Relaxed surfaces of In2Pd5Ge (Pbam)

Miller indices refer to the conventional cell with roughly a = 5.5 Å, b = 10.8 Å, c = 4.2 Å. A slab's termination, or an adsorbate's site, needn't be the most stable one. Unless it was free, the lattice is the bulk crystal's, which may come from another functional.

A (100) slab (4 Ge, 8 In and 20 Pd atoms), relaxed in r2SCAN:
32
Lattice="4.2322 0 0 0 10.8616 0 0 0 24.7868" pbc="T T F"
Pd 0 4.176 7.383
In 0 1.458 7.472
Pd 2.116 7.748 7.796
Ge 2.116 5.346 8.053
In 0 9.187 8.475
Pd 2.116 0.006 8.609
Pd 2.116 2.818 8.656
Pd 0 6.416 9.059
In 0 3.867 10.134
Pd 0 1.166 10.222
Pd 2.116 8.565 10.433
Pd 2.116 5.528 10.921
Ge 2.116 0.081 11.145
Pd 2.116 2.601 11.533
In 0 7.182 11.639
Pd 0 9.887 12.044
Pd 0 4.456 12.743
In 0 1.751 13.148
Pd 2.116 8.032 13.254
Ge 2.116 5.512 13.642
Pd 2.116 0.097 13.866
Pd 2.116 3.134 14.353
Pd 0 6.597 14.565
In 0 9.298 14.653
Pd 0 0.986 15.728
Pd 2.116 8.249 16.131
Pd 2.116 5.436 16.178
In 0 3.757 16.312
Ge 2.116 10.776 16.734
Pd 2.116 2.317 16.991
In 0 6.889 17.315
Pd 0 9.607 17.403

A (100) slab with H added as an adsorbate (8 Ge, 1 H, 16 In and 40 Pd atoms), relaxed in r2SCAN with the first 32 atoms held:
65
Lattice="8.4644 0 0 0 10.8616 0 0 0 24.7868" pbc="T T F"
Pd 0 4.176 6.133
Pd 4.232 4.176 6.133
In 0 1.458 6.222
In 4.232 1.458 6.222
Pd 2.116 7.748 6.546
Pd 6.348 7.748 6.546
Ge 2.116 5.346 6.803
Ge 6.348 5.346 6.803
In 0 9.187 7.225
In 4.232 9.187 7.225
Pd 2.116 0.006 7.359
Pd 6.348 0.006 7.359
Pd 2.116 2.818 7.406
Pd 6.348 2.818 7.406
Pd 0 6.416 7.809
Pd 4.232 6.416 7.809
In 0 3.867 8.884
In 4.232 3.867 8.884
Pd 0 1.166 8.972
Pd 4.232 1.166 8.972
Pd 2.116 8.565 9.183
Pd 6.348 8.565 9.183
Pd 2.116 5.528 9.671
Pd 6.348 5.528 9.671
Ge 2.116 0.081 9.895
Ge 6.348 0.081 9.895
Pd 2.116 2.601 10.283
Pd 6.348 2.601 10.283
In 0 7.182 10.389
In 4.232 7.182 10.389
Pd 0 9.887 10.794
Pd 4.232 9.887 10.794
Pd 0.002 4.459 11.5
Pd 4.231 4.459 11.5
In 4.246 1.737 11.872
In 8.45 1.736 11.872
Pd 2.116 8.026 12.007
Pd 6.348 8.038 12.029
Ge 2.116 5.521 12.412
Ge 6.349 5.553 12.36
Pd 2.116 0.115 12.561
Pd 6.348 0.098 12.688
Pd 2.116 3.134 13.061
Pd 6.349 3.156 13.06
Pd 0.028 6.583 13.352
Pd 4.205 6.582 13.353
In 0.034 9.303 13.406
In 4.198 9.303 13.405
Pd 0.065 1.023 14.47
Pd 4.169 1.022 14.47
In 4.278 3.779 14.879
In 8.42 3.778 14.881
Pd 6.349 5.491 14.921
Pd 2.116 8.264 14.92
Pd 6.348 8.299 14.876
Pd 2.117 5.411 15.095
Ge 6.349 10.801 15.44
Ge 2.116 10.853 15.55
Pd 6.349 2.328 15.699
Pd 2.118 2.49 15.796
In 4.259 6.943 16.086
In 8.438 6.944 16.085
Pd 0.001 9.664 16.147
Pd 4.232 9.663 16.147
H 2.112 4.178 16.342

A (100) slab with S added as an adsorbate (8 Ge, 16 In, 40 Pd and 1 S atoms), relaxed in r2SCAN with the first 32 atoms held:
65
Lattice="8.4644 0 0 0 10.8616 0 0 0 24.7868" pbc="T T F"
Pd 0 4.176 6.133
Pd 4.232 4.176 6.133
In 0 1.458 6.222
In 4.232 1.458 6.222
Pd 2.116 7.748 6.546
Pd 6.348 7.748 6.546
Ge 2.116 5.346 6.803
Ge 6.348 5.346 6.803
In 0 9.187 7.225
In 4.232 9.187 7.225
Pd 2.116 0.006 7.359
Pd 6.348 0.006 7.359
Pd 2.116 2.818 7.406
Pd 6.348 2.818 7.406
Pd 0 6.416 7.809
Pd 4.232 6.416 7.809
In 0 3.867 8.884
In 4.232 3.867 8.884
Pd 0 1.166 8.972
Pd 4.232 1.166 8.972
Pd 2.116 8.565 9.183
Pd 6.348 8.565 9.183
Pd 2.116 5.528 9.671
Pd 6.348 5.528 9.671
Ge 2.116 0.081 9.895
Ge 6.348 0.081 9.895
Pd 2.116 2.601 10.283
Pd 6.348 2.601 10.283
In 0 7.182 10.389
In 4.232 7.182 10.389
Pd 0 9.887 10.794
Pd 4.232 9.887 10.794
Pd 0.013 4.444 11.503
Pd 4.239 4.473 11.496
In 0.023 1.74 11.889
In 4.217 1.74 11.878
Pd 2.131 8.071 12.015
Pd 6.325 8.051 12.018
Ge 6.358 5.53 12.359
Ge 2.132 5.567 12.356
Pd 6.351 0.128 12.516
Pd 2.103 0.099 12.739
Pd 6.339 3.127 13.1
Pd 2.133 3.159 13.072
Pd 0.013 6.645 13.273
Pd 4.243 6.581 13.4
In 4.273 9.307 13.414
In 8.43 9.33 13.423
Pd 4.325 1.011 14.484
Pd 8.32 1.039 14.502
In 4.188 3.79 14.838
In 0.038 3.734 14.912
Pd 2.082 5.482 14.898
Pd 6.5 5.499 14.871
Pd 2.143 8.281 14.882
Pd 6.341 8.331 14.925
Ge 2.116 10.799 15.42
Ge 6.331 0.04 15.693
Pd 2.119 2.315 15.696
Pd 6.321 2.506 15.922
In 0.039 6.971 16.055
In 4.222 6.907 16.182
Pd 0.005 9.68 16.159
Pd 4.227 9.656 16.166
S 5.524 4.683 16.955

A (100) slab with S added as an adsorbate (8 Ge, 16 In, 40 Pd and 1 S atoms), relaxed in r2SCAN with the first 32 atoms held:
65
Lattice="8.4644 0 0 0 10.8616 0 0 0 24.7868" pbc="T T F"
Pd 0 4.176 6.133
Pd 4.232 4.176 6.133
In 0 1.458 6.222
In 4.232 1.458 6.222
Pd 2.116 7.748 6.546
Pd 6.348 7.748 6.546
Ge 2.116 5.346 6.803
Ge 6.348 5.346 6.803
In 0 9.187 7.225
In 4.232 9.187 7.225
Pd 2.116 0.006 7.359
Pd 6.348 0.006 7.359
Pd 2.116 2.818 7.406
Pd 6.348 2.818 7.406
Pd 0 6.416 7.809
Pd 4.232 6.416 7.809
In 0 3.867 8.884
In 4.232 3.867 8.884
Pd 0 1.166 8.972
Pd 4.232 1.166 8.972
Pd 2.116 8.565 9.183
Pd 6.348 8.565 9.183
Pd 2.116 5.528 9.671
Pd 6.348 5.528 9.671
Ge 2.116 0.081 9.895
Ge 6.348 0.081 9.895
Pd 2.116 2.601 10.283
Pd 6.348 2.601 10.283
In 0 7.182 10.389
In 4.232 7.182 10.389
Pd 0 9.887 10.794
Pd 4.232 9.887 10.794
Pd 4.253 4.491 11.503
Pd 8.443 4.491 11.503
In 0.007 1.758 11.859
In 4.225 1.758 11.859
Pd 2.116 8.042 11.996
Pd 6.348 8.042 12.013
Ge 2.116 5.55 12.395
Ge 6.348 5.567 12.449
Pd 2.116 0.104 12.609
Pd 6.348 0.116 12.612
Pd 2.116 3.157 13.056
Pd 6.348 3.151 13.079
Pd -0.001 6.619 13.401
Pd 4.233 6.619 13.401
In 4.257 9.314 13.406
In 8.439 9.314 13.406
Pd 4.236 1.056 14.443
Pd 8.461 1.056 14.443
Pd 2.116 8.312 14.819
In 4.273 3.796 14.92
In 8.423 3.796 14.92
Pd 2.116 5.374 14.892
Pd 6.348 5.519 15.018
Pd 6.348 8.273 14.95
Ge 2.116 10.848 15.457
Ge 6.348 10.846 15.469
Pd 2.116 2.391 15.722
Pd 6.348 2.376 15.761
Pd 0.012 9.695 16.118
Pd 4.22 9.695 16.118
In 0.024 6.972 16.222
In 4.209 6.972 16.222
S 2.116 5.92 17.304

A (201) slab (8 Ge, 16 In and 40 Pd atoms), relaxed in r2SCAN:
64
Lattice="10.1666 0 0 0 10.8616 0 0 0 22.3279" pbc="T T F"
In 0.39 1.679 7.037
In 5.473 3.751 7.037
Pd 3.003 2.461 7.361
Pd 8.086 2.97 7.361
Pd 5.581 1.042 7.527
Pd 0.498 4.389 7.527
Ge 8.43 5.448 7.603
Ge 3.346 10.845 7.603
Pd 8.56 0.041 7.949
Pd 3.477 5.39 7.949
In 1.198 7.036 7.904
In 6.281 9.257 7.904
Pd 6.146 6.481 8.032
Pd 8.708 7.921 7.978
Pd 3.624 8.371 7.978
Pd 1.063 9.811 8.032
In 7.132 1.636 9.601
In 2.049 3.794 9.601
Pd 2.177 1.048 9.658
Pd 9.731 2.532 9.65
Pd 4.647 2.898 9.65
Pd 7.261 4.383 9.658
Ge 10.014 0.006 10.002
Ge 4.931 5.425 10.002
Pd 10.04 5.443 10.136
Pd 4.957 10.849 10.136
Pd 5.149 7.951 10.305
Pd 0.066 8.342 10.305
Pd 2.564 6.526 10.393
In 7.758 7.031 10.375
In 2.675 9.262 10.375
Pd 7.648 9.767 10.393
Pd 8.758 1.095 11.935
Pd 3.675 4.336 11.935
In 3.564 1.6 11.953
Pd 6.173 2.52 12.023
Pd 1.09 2.911 12.023
In 8.647 3.831 11.953
Pd 1.282 0.012 12.192
Pd 6.365 5.419 12.192
Ge 1.308 5.437 12.326
Ge 6.391 10.856 12.326
Pd 9.145 6.479 12.669
In 4.19 7.067 12.727
Pd 1.592 7.963 12.678
Pd 6.675 8.329 12.678
In 9.273 9.225 12.727
Pd 4.062 9.814 12.669
Pd 5.176 1.051 14.296
Pd 0.093 4.38 14.296
In 10.125 1.605 14.424
Pd 2.615 2.49 14.35
Pd 7.698 2.94 14.35
In 5.041 3.826 14.424
Pd 2.762 5.472 14.379
Pd 7.846 10.82 14.379
Ge 2.893 0.017 14.725
Ge 7.976 5.414 14.725
Pd 5.741 6.472 14.801
Pd 0.658 9.82 14.801
Pd 8.319 7.892 14.967
Pd 3.236 8.4 14.967
In 0.766 7.11 15.291
In 5.849 9.182 15.291

A (201) slab with H added as an adsorbate (8 Ge, 1 H, 16 In and 40 Pd atoms), relaxed in r2SCAN with the first 32 atoms held:
65
Lattice="10.1666 0 0 0 10.8616 0 0 0 22.3279" pbc="T T F"
In 0.39 1.679 5.787
In 5.473 3.751 5.787
Pd 3.003 2.461 6.111
Pd 8.086 2.97 6.111
Pd 5.581 1.042 6.277
Pd 0.498 4.389 6.277
Ge 8.43 5.448 6.353
Ge 3.346 10.845 6.353
Pd 8.56 0.041 6.699
Pd 3.477 5.39 6.699
In 1.198 7.036 6.654
Pd 8.708 7.921 6.728
Pd 3.624 8.371 6.728
In 6.281 9.257 6.654
Pd 6.146 6.481 6.782
Pd 1.063 9.811 6.782
Pd 2.177 1.048 8.408
In 7.132 1.636 8.351
Pd 9.731 2.532 8.4
Pd 4.647 2.898 8.4
In 2.049 3.794 8.351
Pd 7.261 4.383 8.408
Ge 10.014 0.006 8.752
Ge 4.931 5.425 8.752
Pd 10.04 5.443 8.886
Pd 4.957 10.849 8.886
Pd 2.564 6.526 9.143
In 7.758 7.031 9.125
Pd 5.149 7.951 9.055
Pd 0.066 8.342 9.055
In 2.675 9.262 9.125
Pd 7.648 9.767 9.143
Pd 8.756 1.091 10.685
In 3.551 1.615 10.72
In 8.65 3.822 10.703
Pd 3.675 4.35 10.676
Pd 6.169 2.517 10.77
Pd 1.087 2.914 10.77
Pd 1.282 0.016 10.956
Pd 6.373 5.417 10.952
Ge 1.312 5.433 11.069
Ge 6.381 10.852 11.068
Pd 9.165 6.447 11.426
Pd 1.586 7.937 11.441
Pd 6.675 8.328 11.427
Pd 4.062 9.811 11.403
In 4.19 7.061 11.478
In 9.269 9.212 11.472
Pd 5.148 1.057 13.031
Pd 7.701 2.941 13.092
Pd 0.128 4.388 13.138
Pd 7.82 10.81 13.117
In 10.092 1.587 13.171
Pd 2.577 2.506 13.2
In 5.039 3.818 13.171
Pd 2.759 5.493 13.186
Ge 2.869 0.017 13.439
Ge 7.958 5.409 13.451
Pd 0.637 9.821 13.55
Pd 5.722 6.459 13.557
Pd 8.308 7.881 13.708
Pd 3.231 8.416 13.709
H 1.813 4.063 13.828
In 5.838 9.171 14.036
In 0.755 7.138 14.073

A (201) slab with H added as an adsorbate (8 Ge, 1 H, 16 In and 40 Pd atoms), relaxed in r2SCAN with the first 32 atoms held:
65
Lattice="10.1666 0 0 0 10.8616 0 0 0 22.3279" pbc="T T F"
In 0.39 1.679 5.787
In 5.473 3.751 5.787
Pd 3.003 2.461 6.111
Pd 8.086 2.97 6.111
Pd 5.581 1.042 6.277
Pd 0.498 4.389 6.277
Ge 8.43 5.448 6.353
Ge 3.346 10.845 6.353
Pd 8.56 0.041 6.699
Pd 3.477 5.39 6.699
In 1.198 7.036 6.654
Pd 8.708 7.921 6.728
Pd 3.624 8.371 6.728
In 6.281 9.257 6.654
Pd 6.146 6.481 6.782
Pd 1.063 9.811 6.782
Pd 2.177 1.048 8.408
In 7.132 1.636 8.351
Pd 9.731 2.532 8.4
Pd 4.647 2.898 8.4
In 2.049 3.794 8.351
Pd 7.261 4.383 8.408
Ge 10.014 0.006 8.752
Ge 4.931 5.425 8.752
Pd 10.04 5.443 8.886
Pd 4.957 10.849 8.886
Pd 2.564 6.526 9.143
In 7.758 7.031 9.125
Pd 5.149 7.951 9.055
Pd 0.066 8.342 9.055
In 2.675 9.262 9.125
Pd 7.648 9.767 9.143
Pd 8.764 1.093 10.686
In 3.564 1.592 10.701
In 8.653 3.829 10.695
Pd 3.67 4.343 10.701
Pd 6.178 2.499 10.764
Pd 1.093 2.923 10.78
Pd 1.28 0.013 10.94
Pd 6.376 5.411 10.994
Ge 1.323 5.438 11.101
Ge 6.398 10.846 11.076
Pd 9.146 6.483 11.407
In 4.183 7.06 11.431
Pd 1.591 7.965 11.414
Pd 6.662 8.32 11.42
Pd 4.057 9.798 11.432
In 9.267 9.222 11.482
Pd 5.185 1.025 13.048
Pd 0.081 4.417 13.049
Pd 2.622 2.454 13.102
Pd 7.709 2.928 13.086
In 5.058 3.78 13.133
Pd 7.87 10.832 13.131
In 10.141 1.612 13.162
Pd 2.819 5.482 13.21
Ge 7.882 5.411 13.416
Pd 0.673 9.812 13.547
Ge 2.908 10.837 13.488
Pd 5.606 6.483 13.614
Pd 8.252 7.867 13.706
Pd 3.247 8.324 13.76
In 0.695 7.105 13.98
In 5.854 9.225 14.028
H 3.865 6.635 14.278

A (201) slab with S added as an adsorbate (8 Ge, 16 In, 40 Pd and 1 S atoms), relaxed in r2SCAN with the first 32 atoms held:
65
Lattice="10.1666 0 0 0 10.8616 0 0 0 22.3279" pbc="T T F"
In 0.39 1.679 5.787
In 5.473 3.751 5.787
Pd 3.003 2.461 6.111
Pd 8.086 2.97 6.111
Pd 5.581 1.042 6.277
Pd 0.498 4.389 6.277
Ge 8.43 5.448 6.353
Ge 3.346 10.845 6.353
Pd 8.56 0.041 6.699
Pd 3.477 5.39 6.699
In 1.198 7.036 6.654
Pd 8.708 7.921 6.728
Pd 3.624 8.371 6.728
In 6.281 9.257 6.654
Pd 6.146 6.481 6.782
Pd 1.063 9.811 6.782
Pd 2.177 1.048 8.408
In 7.132 1.636 8.351
Pd 9.731 2.532 8.4
Pd 4.647 2.898 8.4
In 2.049 3.794 8.351
Pd 7.261 4.383 8.408
Ge 10.014 0.006 8.752
Ge 4.931 5.425 8.752
Pd 10.04 5.443 8.886
Pd 4.957 10.849 8.886
Pd 2.564 6.526 9.143
In 7.758 7.031 9.125
Pd 5.149 7.951 9.055
Pd 0.066 8.342 9.055
In 2.675 9.262 9.125
Pd 7.648 9.767 9.143
Pd 8.779 1.088 10.688
In 3.569 1.611 10.686
In 8.652 3.823 10.693
Pd 3.675 4.351 10.688
Pd 6.185 2.491 10.761
Pd 1.086 2.929 10.787
Pd 1.296 0.013 10.967
Pd 6.39 5.417 11.021
Ge 1.317 5.435 11.081
Ge 6.415 10.839 11.08
Pd 9.164 6.482 11.389
Pd 1.604 7.956 11.435
Pd 6.679 8.311 11.428
Pd 4.082 9.815 11.398
In 4.197 7.068 11.46
In 9.284 9.214 11.485
Pd 5.206 1.017 13.048
Pd 2.633 2.478 13.091
Pd 7.706 2.912 13.081
In 5.074 3.771 13.118
Pd 0.037 4.438 13.063
Pd 7.916 10.848 13.13
In 10.151 1.644 13.173
Pd 2.788 5.413 13.173
Ge 2.887 0.032 13.401
Ge 7.836 5.399 13.391
Pd 0.663 9.827 13.566
Pd 5.599 6.492 13.682
Pd 8.303 7.824 13.708
Pd 3.329 8.471 13.749
In 0.765 7.124 14.024
In 5.952 9.247 14.05
S 3.626 6.527 15.109
